Relaxed point defects in BiKTe2 (R-3m)

Each is one defect in a periodic cell, named by the atoms that it adds and removes. Nearby atoms may have rearranged, and its site needn't be the most stable one. Unless it was free, the lattice is the bulk crystal's, which may come from another functional.

K in place of one Te atom (Bi12K13Te23, charge +1), relaxed in r2SCAN+rVV10:
48
Lattice="-9.0595 2.6152 -8.1856 -2.2649 -9.1534 -8.1856 -11.3243 1.3076 8.1856" pbc="T T T"
K -11.412 -3.534 -12.551
K -10.602 -6.024 -10.408
Te -13.51 -2.802 -9.954
Te -6.931 -6.534 -9.917
Te -9.111 -2.733 -9.927
Bi -18.1 -5.206 -8.153
Bi -11.391 -1.378 -8.241
Bi -13.51 -5.547 -8.142
Bi -9.092 2.595 -8.095
Bi -8.83 -5.123 -7.697
Te -15.814 -3.887 -6.512
Te -13.663 -0.051 -6.481
Te -9.083 -7.856 -6.359
Te -4.556 -7.856 -6.395
Te -11.337 -3.951 -6.361
Te -9.083 -0.025 -6.398
Te -20.442 -3.949 -6.318
Te -6.642 -3.839 -6.302
K -6.541 1.058 -4.336
K -11.492 1.209 -4.171
K -11.391 -6.582 -4.086
K -6.81 -6.517 -4.065
K -18.124 -2.632 -4.128
K -13.613 -2.634 -4.082
K -9.053 -2.641 -4.064
K -15.879 1.287 -4.081
K -15.913 -6.474 -4.048
K -4.513 -2.607 -3.913
Te -9.137 -5.274 -1.772
Te -15.904 -1.338 -1.803
Te -11.278 -1.329 -1.779
Te -6.913 -1.164 -1.763
Te -13.599 2.68 -1.78
Te -13.597 -5.256 -1.73
Te -2.265 -1.311 -1.728
Te -18.146 2.62 -1.728
Bi -13.627 -0.008 -0.173
Bi -15.793 -3.978 -0.052
Bi -18.14 0.076 -0.05
Bi -6.852 -3.951 -0.011
Bi -11.286 -3.911 0.027
Bi -4.615 -0.036 -0.05
Bi -9.276 0.251 -0.003
Te -8.999 -2.617 1.677
Te -13.628 -2.465 1.651
Te -15.765 1.21 1.667
Te -11.466 1.207 1.857
K -11.292 -1.4 4.138

K in place of one Te atom (Bi12K13Te23, charge +3), relaxed in r2SCAN+rVV10:
48
Lattice="-9.0595 2.6152 -8.1856 -2.2649 -9.1534 -8.1856 -11.3243 1.3076 8.1856" pbc="T T T"
K -11.305 -3.716 -12.456
Te -13.553 -2.699 -9.964
Te -6.841 -6.567 -9.909
Te -9.107 -2.642 -9.912
K -11.344 -6.542 -9.294
Bi -18.23 -5.232 -8.302
Bi -11.335 -1.304 -8.155
Bi -9.113 2.582 -8.154
Bi -14.003 -4.991 -7.916
Bi -8.648 -4.996 -7.934
Te -9.094 -7.833 -6.483
Te -11.33 -3.966 -6.482
Te -20.375 -3.915 -6.458
Te -13.69 -0.061 -6.488
Te -4.51 -7.83 -6.426
Te -16.087 -3.771 -6.36
Te -6.57 -3.792 -6.354
Te -9.032 0.003 -6.429
K -11.493 1.208 -4.282
K -6.617 1.227 -4.273
K -11.335 -6.548 -4.151
K -6.816 -6.529 -4.156
K -9.063 -2.636 -4.156
K -15.849 -6.555 -4.131
K -13.556 -2.631 -4.115
K -15.849 1.338 -4.113
K -4.435 -2.558 -4.018
K -18.211 -2.666 -3.89
Te -9.1 -5.248 -1.857
Te -13.602 -5.266 -1.809
Te -15.827 -1.295 -1.819
Te -11.225 -1.285 -1.8
Te -6.853 -1.227 -1.784
Te -18.154 2.624 -1.811
Te -13.525 2.693 -1.801
Te -2.256 -1.303 -1.742
Bi -11.382 -4.017 -0.113
Bi -15.732 -3.903 -0.073
Bi -6.809 -3.929 -0.148
Bi -13.529 0.036 -0.116
Bi -18.043 0.094 -0.079
Bi -4.53 -0.013 0.033
Bi -9.056 -0.479 0.262
Te -11.284 1.332 1.649
Te -13.556 -2.544 1.651
Te -15.782 1.305 1.65
Te -9.044 -2.886 1.825
K -11.337 -1.292 4.055

K in place of one Te atom (Bi12K13Te23, charge -1), relaxed in r2SCAN+rVV10:
48
Lattice="-9.0595 2.6152 -8.1856 -2.2649 -9.1534 -8.1856 -11.3243 1.3076 8.1856" pbc="T T T"
K -11.084 -3.539 -12.417
K -12.086 -6.236 -10.826
Te -13.434 -2.853 -9.958
Te -6.695 -6.507 -9.862
Te -8.946 -2.594 -9.868
Bi -9.191 -5.346 -8.698
Bi -18.087 -5.244 -8.197
Bi -11.392 -1.43 -8.21
Bi -9.063 2.597 -8.138
Bi -4.531 -5.22 -7.986
Bi -6.784 -1.339 -7.985
Bi -13.493 -5.514 -7.787
Te -15.856 -3.836 -6.459
Te -13.725 -0.108 -6.542
Te -9.068 -7.803 -6.422
Te -11.283 -3.96 -6.395
Te -20.328 -3.936 -6.426
Te -6.648 -3.849 -6.295
Te -9.029 0.044 -6.289
Te -4.413 -7.892 -6.212
K -11.691 0.972 -4.34
K -6.796 -6.496 -4.103
K -13.591 -2.672 -4.06
K -9.009 -2.636 -4.087
K -15.886 1.324 -4.091
K -6.565 1.304 -4.098
K -15.831 -6.47 -3.998
K -11.311 -6.544 -4.037
K -18.107 -2.665 -4.047
K -4.471 -2.593 -3.947
Te -9.105 -5.252 -1.817
Te -11.294 -1.266 -1.765
Te -13.486 2.609 -1.805
Te -13.593 -5.244 -1.691
Te -15.866 -1.341 -1.675
Te -2.243 -1.319 -1.697
Te -6.901 -1.131 -1.708
Te -18.102 2.61 -1.696
Bi -13.621 0.005 -0.088
Bi -6.938 -3.96 -0.017
Bi -11.288 -3.902 0.009
Bi -4.671 -0.017 0.043
Bi -9.244 0.362 0.102
Te -8.982 -2.731 1.752
Te -13.443 -2.454 1.759
Te -15.699 1.366 1.794
Te -11.395 1.178 2.026
K -11.212 -1.369 4.218

K in place of one Te atom (Bi12K13Te23, charge -3), relaxed in r2SCAN+rVV10:
48
Lattice="-9.0595 2.6152 -8.1856 -2.2649 -9.1534 -8.1856 -11.3243 1.3076 8.1856" pbc="T T T"
K -11.286 -3.952 -12.224
Te -13.496 -2.495 -10.092
Te -6.776 -6.5 -9.858
Te -9.061 -2.534 -9.945
Bi -13.416 -5.295 -8.837
Bi -9.252 -5.283 -8.568
Bi -15.87 -1.409 -8.218
Bi -18.091 -5.183 -8.139
Bi -4.549 -5.132 -8.052
Bi -11.336 -1.378 -8.125
Bi -6.777 -1.289 -8.12
Te -15.922 -3.909 -6.456
Te -11.378 -3.898 -6.498
Te -13.667 -0.011 -6.455
Te -4.538 -7.777 -6.396
Te -8.917 -7.632 -6.444
Te -20.439 -3.827 -6.413
Te -6.599 -3.787 -6.335
Te -9.06 0.097 -6.32
K -13.681 -2.648 -4.166
K -9.058 -2.63 -4.166
K -11.514 1.349 -4.202
K -6.612 1.352 -4.164
K -11.382 -6.512 -4.113
K -6.735 -6.401 -4.111
K -4.342 -2.488 -4.129
K -15.934 1.339 -4.085
K -15.915 -6.43 -4.028
K -18.172 -2.759 -3.95
Te -11.43 -1.315 -1.907
Te -6.688 -1.34 -1.882
Te -13.67 2.705 -1.874
Te -13.604 -5.204 -1.771
Te -9.071 -5.23 -1.838
Te -15.92 -1.268 -1.754
Te -2.237 -1.23 -1.751
Te -18.155 2.65 -1.718
K -9.022 1.052 -1.367
Bi -11.314 -3.861 -0.078
Bi -4.614 -0.037 -0.093
Bi -13.489 0.068 -0.072
Bi -13.59 -7.777 0.012
Te -11.571 1.754 1.634
Bi -9.174 -0.119 1.684
Te -15.769 1.382 1.723
Te -13.404 -2.468 1.751
Te -8.997 -3.098 1.872
K -11.3 -1.232 4.189

K in place of one Te atom (Bi12K13Te23, charge +2, atomic moments summing to 0.6 μB), loosely relaxed in r2SCAN+rVV10:
48
Lattice="-9.0595 2.6152 -8.1856 -2.2649 -9.1534 -8.1856 -11.3243 1.3076 8.1856" pbc="T T T"
K -11.357 -3.648 -12.508
Te -13.543 -2.731 -9.965
Te -6.912 -6.544 -9.899
Te -9.125 -2.729 -9.906
K -10.905 -6.153 -9.817
Bi -18.192 -5.22 -8.241
Bi -11.366 -1.347 -8.193
Bi -9.099 2.591 -8.115
Bi -13.832 -5.284 -8.001
Bi -8.652 -5.027 -7.734
Te -15.949 -3.825 -6.454
Te -13.682 -0.059 -6.488
Te -9.072 -7.83 -6.423
Te -4.538 -7.841 -6.409
Te -11.317 -3.964 -6.424
Te -20.385 -3.926 -6.39
Te -9.057 -0.024 -6.417
Te -6.527 -3.775 -6.282
K -6.602 1.143 -4.299
K -11.499 1.198 -4.228
K -11.362 -6.569 -4.134
K -15.905 -6.519 -4.079
K -6.807 -6.52 -4.104
K -13.588 -2.648 -4.119
K -9.05 -2.639 -4.106
K -15.883 1.317 -4.119
K -18.176 -2.646 -4.006
K -4.417 -2.555 -3.943
Te -13.6 -5.272 -1.772
Te -9.119 -5.265 -1.827
Te -15.867 -1.32 -1.821
Te -11.291 -1.342 -1.805
Te -6.853 -1.229 -1.783
Te -18.162 2.62 -1.773
Te -13.605 2.67 -1.8
Te -2.231 -1.298 -1.717
Bi -11.332 -3.977 -0.053
Bi -15.754 -3.945 -0.067
Bi -6.803 -3.918 -0.139
Bi -13.599 -0.001 -0.142
Bi -18.095 0.082 -0.067
Bi -4.57 -0.027 -0.003
Bi -9.205 -0.105 0.091
Te -13.591 -2.519 1.645
Te -15.792 1.259 1.649
Te -9.008 -2.734 1.708
Te -11.418 1.243 1.788
K -11.319 -1.374 4.103

K in place of one Te atom (Bi12K13Te23, charge -2, atomic moments summing to 0.7 μB), loosely relaxed in r2SCAN+rVV10:
48
Lattice="-9.0595 2.6152 -8.1856 -2.2649 -9.1534 -8.1856 -11.3243 1.3076 8.1856" pbc="T T T"
K -11.258 -3.861 -12.325
Te -13.459 -2.529 -10.077
Te -6.898 -6.502 -9.878
Te -9.066 -2.557 -9.942
Bi -13.309 -5.214 -8.516
Bi -9.376 -5.214 -8.439
Bi -18.048 -5.194 -8.206
Bi -11.344 -1.256 -8.196
Bi -4.59 -5.146 -8.08
Bi -6.771 -1.304 -8.107
Te -15.882 -3.896 -6.506
Te -13.703 -0.012 -6.497
Te -4.536 -7.794 -6.396
Te -8.907 -7.672 -6.388
Te -20.378 -3.875 -6.446
Te -11.382 -3.852 -6.445
Te -6.695 -3.829 -6.357
Te -9.068 0.071 -6.34
K -11.55 1.272 -4.275
K -6.585 1.28 -4.257
K -4.394 -2.525 -4.154
K -11.4 -6.541 -4.086
K -6.72 -6.412 -4.086
K -13.704 -2.626 -4.129
K -9.04 -2.616 -4.13
K -15.96 -6.405 -3.984
K -18.107 -2.773 -3.986
K -15.908 1.36 -4.038
Te -9.093 -5.242 -1.872
Te -11.39 -1.332 -1.911
Te -6.693 -1.305 -1.895
Te -13.524 2.697 -1.871
Te -13.62 -5.201 -1.738
Te -15.905 -1.27 -1.742
Te -2.235 -1.237 -1.746
Te -18.152 2.639 -1.708
K -9.03 1.115 -1.373
Bi -6.817 -3.994 -0.108
Bi -11.298 -3.867 -0.087
Bi -4.625 0.003 -0.094
Bi -13.487 0.074 -0.132
Bi -13.576 -7.78 0.035
Te -13.465 -2.5 1.706
Bi -9.168 -0.1 1.689
Te -15.736 1.358 1.686
Te -11.617 1.703 1.75
Te -8.953 -3.085 1.85
K -11.319 -1.258 4.164

K in place of one Bi atom (Bi11K13Te24, charge -2), relaxed in r2SCAN+rVV10:
48
Lattice="-9.0595 2.6152 -8.1856 -2.2649 -9.1534 -8.1856 -11.3243 1.3076 8.1856" pbc="T T T"
K -11.331 -3.953 -12.322
Te -11.32 -6.537 -9.968
Te -6.798 -6.538 -9.973
Te -13.611 -2.656 -9.958
Te -9.06 -2.62 -9.97
Bi -18.179 -5.256 -8.172
Bi -4.513 -5.267 -8.188
Bi -13.592 -5.227 -8.187
Bi -9.071 -5.237 -8.165
Bi -15.853 -1.311 -8.186
Bi -11.277 -1.263 -8.198
Bi -6.813 -1.276 -8.183
K -9.059 2.612 -8.184
Te -13.563 0.017 -6.453
Te -9.09 -7.84 -6.43
Te -11.329 -3.956 -6.425
Te -15.809 -3.922 -6.419
Te -6.807 -3.937 -6.447
Te -4.695 -7.767 -6.338
Te -20.21 -3.83 -6.318
Te -9.069 -0.186 -6.333
K -11.362 -6.567 -4.057
K -15.826 -6.545 -4.055
K -6.885 -6.526 -4.066
K -9.089 -2.707 -4.065
K -4.624 -2.676 -4.127
K -18.025 -2.564 -4.061
K -13.561 -2.531 -4.123
K -15.768 1.29 -4.122
K -11.291 1.331 -4.132
K -6.822 1.308 -4.133
Te -13.581 -5.051 -1.854
Te -2.437 -1.407 -1.87
Te -11.322 -1.281 -1.765
Te -6.839 -1.316 -1.77
Te -17.956 2.53 -1.848
Te -13.561 2.602 -1.759
Te -9.088 -5.252 -1.732
Te -15.843 -1.302 -1.743
Bi -11.378 -3.974 0.009
Bi -13.581 0 -0.023
Bi -9.057 -0.013 -0.001
Bi -4.47 0.02 -0.013
Te -13.589 -2.616 1.782
Te -9.038 -2.585 1.768
Te -15.85 1.3 1.786
Te -11.33 1.299 1.779
K -11.317 -1.284 4.133

Bi in place of one K atom (Bi13K11Te24, charge +2), relaxed in r2SCAN+rVV10:
48
Lattice="-9.0595 2.6152 -8.1856 -2.2649 -9.1534 -8.1856 -11.3243 1.3076 8.1856" pbc="T T T"
K -11.301 -3.966 -12.28
Te -11.349 -6.558 -9.877
Te -6.861 -6.57 -9.884
Te -13.548 -2.66 -9.89
Te -9.122 -2.664 -9.888
Bi -18.102 -5.214 -8.274
Bi -9.137 -5.272 -8.163
Bi -11.333 -1.296 -8.172
Bi -13.602 -5.24 -8.11
Te -4.458 -7.821 -6.492
Te -20.356 -3.908 -6.502
Te -15.934 -3.913 -6.453
Te -6.703 -3.875 -6.526
Te -8.991 0.046 -6.494
Te -13.674 -0.06 -6.429
Te -9.159 -7.757 -6.195
Te -11.312 -4.046 -6.213
Bi -11.319 -6.555 -4.116
K -15.95 -6.547 -4.087
K -6.692 -6.531 -4.099
K -13.592 -2.61 -4.093
K -4.531 -2.614 -4.099
K -9.002 -2.53 -4.111
K -15.84 1.296 -4.098
K -11.306 1.316 -4.149
K -6.814 1.346 -4.097
K -18.134 -2.628 -4.042
Te -13.495 -5.307 -1.977
Te -9.157 -5.278 -2.001
Te -18.127 2.761 -1.999
Te -15.76 -1.255 -1.762
Te -2.353 -1.355 -1.671
Te -11.286 -1.231 -1.738
Te -6.811 -1.249 -1.706
Te -13.508 2.602 -1.739
Bi -11.307 -3.917 -0.083
Bi -13.507 -7.797 -0.034
Bi -15.845 -3.918 -0.019
Bi -6.778 -3.913 0
Bi -18.104 -0.025 -0.008
Bi -13.613 -0.018 -0.013
Bi -4.516 -0.025 0.003
Bi -9.07 -0.01 0.079
Te -13.57 -2.672 1.706
Te -9.09 -2.693 1.738
Te -15.891 1.352 1.696
Te -11.214 1.362 2.004
K -11.377 -1.393 4.106

One K vacancy (Bi23K22Te46, charge -1), relaxed in r2SCAN+rVV10:
91
Lattice="13.5892 -2.6152 8.1856 11.3243 11.7686 0 0 2.6152 16.3712" pbc="T T T"
Bi 11.318 11.753 0.006
Te 2.273 1.312 1.772
Te 11.315 9.152 1.778
K 4.546 2.618 4.088
K 9.065 2.6 4.09
K 6.781 6.535 4.093
K 11.314 6.525 4.093
K 13.599 10.456 4.088
Te 4.547 -0.001 6.409
Te 9.077 -0.017 6.424
Te 6.799 3.922 6.429
Te 11.323 3.918 6.428
Te 15.849 3.921 6.427
Te 9.051 7.841 6.412
Te 13.596 7.843 6.41
Te 18.142 7.839 6.418
Te 11.334 11.773 6.407
Bi 2.268 1.313 8.182
Bi 6.799 1.287 8.187
Bi 11.325 1.298 8.194
Bi 15.856 1.299 8.19
Bi 4.532 5.249 8.178
Bi 9.056 5.241 8.182
Bi 13.588 5.246 8.178
Bi 18.114 5.253 8.184
Bi 20.416 9.118 8.165
Bi 11.33 9.171 8.179
Bi 15.823 9.191 8.206
Te 4.538 2.617 9.937
Te 9.062 2.62 9.944
Te 13.593 2.626 9.941
Te 18.111 2.62 9.944
Te 11.323 6.552 9.941
Te 15.837 6.558 9.949
Te 9.106 10.492 9.927
Te 13.559 10.484 9.922
Te 11.316 -1.299 9.962
Te 20.365 6.543 9.963
Te 6.81 6.552 9.955
Te 18.097 10.468 9.953
K 9.043 0.002 12.278
K 13.595 0.015 12.279
K 2.226 3.845 12.277
K 6.8 3.927 12.28
K 11.334 3.942 12.277
K 15.849 3.947 12.285
K 9.092 7.926 12.283
K 13.545 7.926 12.283
K 18.098 7.855 12.287
K 22.638 7.852 12.283
K 15.771 11.768 12.277
Te 6.773 1.301 14.607
Te 11.321 1.322 14.593
Te 15.869 1.323 14.602
Te 4.514 5.217 14.604
Te 18.118 5.238 14.617
Te 9.059 5.251 14.604
Te 13.588 5.26 14.61
Te 6.788 9.154 14.62
Te 11.316 9.189 14.637
Te 15.843 9.15 14.629
Te 20.372 9.152 14.604
Te 13.545 13.045 14.63
Bi 4.477 2.581 16.349
Bi 9.059 2.628 16.373
Bi 13.58 2.573 16.391
Bi 6.791 6.524 16.38
Bi 15.854 6.526 16.371
Bi 11.333 6.58 16.351
Bi 20.438 6.574 16.393
Bi 9.057 10.461 16.375
Bi 13.574 10.458 16.379
Bi 18.118 10.461 16.372
Bi 22.662 10.465 16.364
Te 13.596 -0.034 18.106
Te 6.797 3.919 18.125
Te 11.325 3.893 18.132
Te 15.854 3.904 18.14
Te 9.045 7.835 18.138
Te 13.59 7.833 18.149
Te 18.141 7.851 18.136
Te 15.864 11.772 18.14
Te 20.391 11.772 18.116
K 11.366 1.231 20.46
K 6.81 1.303 20.46
K 13.58 5.213 20.46
K 18.114 5.23 20.467
K 15.872 9.154 20.463
K 20.467 9.157 20.462
Te 13.589 2.606 22.803
Te 22.678 10.443 22.819
